Relaxed structures: P-3m1 MgI2(0001) on R-3m Tl2O(0001)

3 cells of MgI2(0001) on 4 of Tl2O(0001), with [01-10] along [1-210]; the film is strained by −2.4% and −2.4% in the plane and +1.5% along its normal. The learned potential PET-MAD placed the film on the substrate, for up to three pairs of terminations. DFT then relaxed up to 6 Å on each side of the interface, with the rest of the substrate held and the rest of the film rigid, and the same atoms of each slab alone.

The interface (18 I, 9 Mg, 16 O and 32 Tl atoms), relaxed in r2SCAN+rVV10:
75
Lattice="7.025 0 0 -3.5125 6.0838 0 0 0 57.6" pbc="T T F"
Tl 1.756 1.011 7.212
Tl 5.268 1.011 7.212
Tl 0 4.053 7.212
Tl 3.512 4.053 7.212
O 1.75 3.038 8.719
O 5.263 3.038 8.719
O -0.006 6.08 8.719
O 3.507 6.08 8.719
Tl 0 2.027 10.234
Tl 3.513 2.027 10.234
Tl -1.756 5.069 10.234
Tl 1.756 5.069 10.234
Tl 0 0 13.576
Tl 3.512 0 13.576
Tl -1.756 3.042 13.576
Tl 1.756 3.042 13.576
O 0 2.028 15.091
O 3.513 2.028 15.091
O -1.756 5.07 15.091
O 1.756 5.07 15.091
Tl 1.756 1.014 16.6
Tl 5.269 1.014 16.6
Tl 0 4.056 16.6
Tl 3.513 4.056 16.6
Tl 0 0 19.948
Tl 3.513 0 19.948
Tl -1.756 3.042 19.948
Tl 1.756 3.042 19.948
O 0 2.028 21.458
O 3.513 2.028 21.458
O -1.756 5.07 21.458
O 1.756 5.07 21.458
Tl 1.756 1.014 22.973
Tl 5.269 1.014 22.973
Tl 0 4.056 22.973
Tl 3.513 4.056 22.973
Tl 0.002 2.021 26.311
Tl 3.515 2.024 26.314
Tl -1.759 5.058 26.314
Tl 1.763 5.058 26.314
O 1.745 1.01 27.82
O 5.283 1.01 27.82
O 0.001 4.046 27.822
O 3.513 4.035 27.838
Tl 3.515 0.001 29.307
Tl -1.747 3.032 29.344
Tl 1.752 3.032 29.344
Tl 3.516 6.068 29.34
I -0.002 1.691 33.163
I 3.509 3.718 33.161
I -0.003 5.738 33.188
Mg 4.684 1.694 34.871
Mg 1.17 3.711 34.876
Mg -2.35 5.743 34.873
I 2.34 1.688 36.574
I -1.176 3.714 36.578
I 2.34 5.745 36.573
I 0 1.682 40.139
I 3.512 3.71 40.139
I 0 5.738 40.139
Mg 4.683 1.684 41.838
Mg 1.171 3.712 41.838
Mg -2.342 5.74 41.838
I 2.342 1.683 43.535
I -1.171 3.711 43.535
I 2.342 5.739 43.535
I -0.003 1.677 47.064
I 3.509 3.705 47.064
I -0.003 5.733 47.064
Mg 4.679 1.677 48.754
Mg 1.167 3.705 48.754
Mg -2.345 5.733 48.754
I 2.34 1.677 50.442
I -1.173 3.705 50.442
I 2.339 5.733 50.442

The strained slab of P-3m1 MgI2(0001) alone (18 I and 9 Mg atoms), relaxed in r2SCAN+rVV10:
27
Lattice="7.025 0 0 -3.5125 6.0838 0 0 0 30.24" pbc="T T F"
I 0.001 1.676 6.512
I 3.513 3.704 6.512
I 0.001 5.732 6.512
Mg 4.685 1.677 8.202
Mg 1.173 3.705 8.202
Mg -2.34 5.733 8.202
I 2.343 1.676 9.893
I -1.169 3.704 9.893
I 2.343 5.732 9.893
I 0.002 1.678 13.426
I 3.514 3.706 13.426
I 0.002 5.734 13.426
Mg 4.686 1.679 15.124
Mg 1.173 3.707 15.124
Mg -2.339 5.735 15.124
I 2.344 1.678 16.821
I -1.169 3.706 16.821
I 2.344 5.734 16.821
I -0.001 1.673 20.35
I 3.511 3.701 20.35
I -0.001 5.729 20.35
Mg 4.682 1.673 22.04
Mg 1.169 3.701 22.04
Mg -2.343 5.729 22.04
I 2.342 1.673 23.728
I -1.171 3.701 23.728
I 2.342 5.729 23.728

The interface (18 I, 9 Mg, 16 O and 32 Tl atoms), relaxed in r2SCAN+rVV10:
75
Lattice="7.025 0 0 -3.5125 6.0838 0 0 0 57.6" pbc="T T F"
Tl 1.757 1.016 7.126
Tl 5.27 1.016 7.126
Tl 0.001 4.058 7.126
Tl 3.513 4.058 7.126
O 3.508 0.001 8.632
O 7.02 0.001 8.632
O 1.752 3.043 8.632
O 5.264 3.043 8.632
Tl 0.001 2.033 10.15
Tl 3.514 2.033 10.15
Tl -1.755 5.074 10.15
Tl 1.757 5.074 10.15
Tl 1.756 1.014 13.582
Tl 5.269 1.014 13.582
Tl 0 4.056 13.582
Tl 3.513 4.056 13.582
O 0 0 15.091
O 3.512 0 15.091
O -1.756 3.042 15.091
O 1.756 3.042 15.091
Tl 0 2.028 16.606
Tl 3.513 2.028 16.606
Tl -1.756 5.07 16.606
Tl 1.756 5.07 16.606
Tl 0 0 19.943
Tl 3.512 0 19.943
Tl -1.756 3.042 19.943
Tl 1.756 3.042 19.943
O 0 2.028 21.458
O 3.513 2.028 21.458
O -1.756 5.07 21.458
O 1.756 5.07 21.458
Tl 1.756 1.014 22.967
Tl 5.269 1.014 22.967
Tl 0 4.056 22.967
Tl 3.513 4.056 22.967
Tl 3.503 0.012 26.382
Tl 7.013 0.014 26.383
Tl -1.764 3.057 26.382
Tl 1.745 3.063 26.382
O 0.002 2.046 27.891
O 3.502 2.049 27.884
O -1.771 5.063 27.891
O 1.733 5.101 27.9
Tl 1.756 1.015 29.385
Tl 5.263 1.048 29.403
Tl -0.008 4.069 29.417
Tl 3.487 4.074 29.404
I -2.145 3.778 33.244
I 1.362 5.801 33.243
I 1.358 1.76 33.255
Mg -0.977 5.804 34.948
Mg -0.98 1.753 34.951
Mg 2.533 3.782 34.952
I 3.705 1.751 36.65
I 0.19 3.781 36.657
I -3.32 5.808 36.65
I 1.358 1.76 40.215
I -2.154 3.788 40.215
I 1.358 5.816 40.215
Mg -0.983 1.761 41.914
Mg 2.53 3.789 41.914
Mg -0.983 5.817 41.914
I 3.7 1.76 43.611
I 0.188 3.788 43.611
I -3.325 5.816 43.611
I 1.355 1.755 47.14
I -2.157 3.783 47.14
I 1.356 5.811 47.14
Mg -0.987 1.755 48.83
Mg 2.526 3.783 48.83
Mg -0.987 5.811 48.83
I 3.698 1.754 50.518
I 0.186 3.782 50.518
I -3.327 5.81 50.518
